Relaxed crystal structures

Sb3O2S3 (I4/mmm), relaxed in r2SCAN+rVV10:
{"group": "I4/mmm", "cell": {"a": 3.828, "c": 41.314}, "sites": [["Sb", "4e", 0, 0, 0.0561], ["Sb", "4e", 0, 0, 0.2054], ["Sb", "4e", 0, 0, 0.3846], ["O", "8g", 0, 0.5, 0.0858], ["S", "4e", 0, 0, 0.1472], ["S", "4e", 0, 0, 0.2882], ["S", "4e", 0, 0, 0.4752]]}

Sb3O2Se3 (I4/mmm), relaxed in r2SCAN+rVV10:
{"group": "I4/mmm", "cell": {"a": 3.915, "c": 43.632}, "sites": [["Sb", "4e", 0, 0, 0.0588], ["Sb", "4e", 0, 0, 0.2049], ["Sb", "4e", 0, 0, 0.3861], ["O", "8g", 0, 0.5, 0.0864], ["Se", "4e", 0, 0, 0.1466], ["Se", "4e", 0, 0, 0.2857], ["Se", "4e", 0, 0, 0.4732]]}

As3O2S3 (I4/mmm), relaxed in r2SCAN+rVV10:
{"group": "I4/mmm", "cell": {"a": 3.582, "c": 39.853}, "sites": [["As", "4e", 0, 0, 0.0581], ["As", "4e", 0, 0, 0.204], ["As", "4e", 0, 0, 0.3848], ["O", "8g", 0, 0.5, 0.0867], ["S", "4e", 0, 0, 0.1482], ["S", "4e", 0, 0, 0.2873], ["S", "4e", 0, 0, 0.4745]]}

Bi3O2Se3 (I4/mmm), relaxed in r2SCAN+rVV10:
{"group": "I4/mmm", "cell": {"a": 4.017, "c": 44.73}, "sites": [["Bi", "4e", 0, 0, 0.0579], ["Bi", "4e", 0, 0, 0.2049], ["Bi", "4e", 0, 0, 0.3869], ["O", "8g", 0, 0.5, 0.0856], ["Se", "4e", 0, 0, 0.146], ["Se", "4e", 0, 0, 0.2825], ["Se", "4e", 0, 0, 0.4738]]}

Bi3O2Te3 (I4/mmm), relaxed in r2SCAN+rVV10:
{"group": "I4/mmm", "cell": {"a": 4.148, "c": 49.08}, "sites": [["Bi", "4e", 0, 0, 0.0606], ["Bi", "4e", 0, 0, 0.2014], ["Bi", "4e", 0, 0, 0.391], ["O", "8g", 0, 0.5, 0.0848], ["Te", "4e", 0, 0, 0.1431], ["Te", "4e", 0, 0, 0.2802], ["Te", "4e", 0, 0, 0.4723]]}
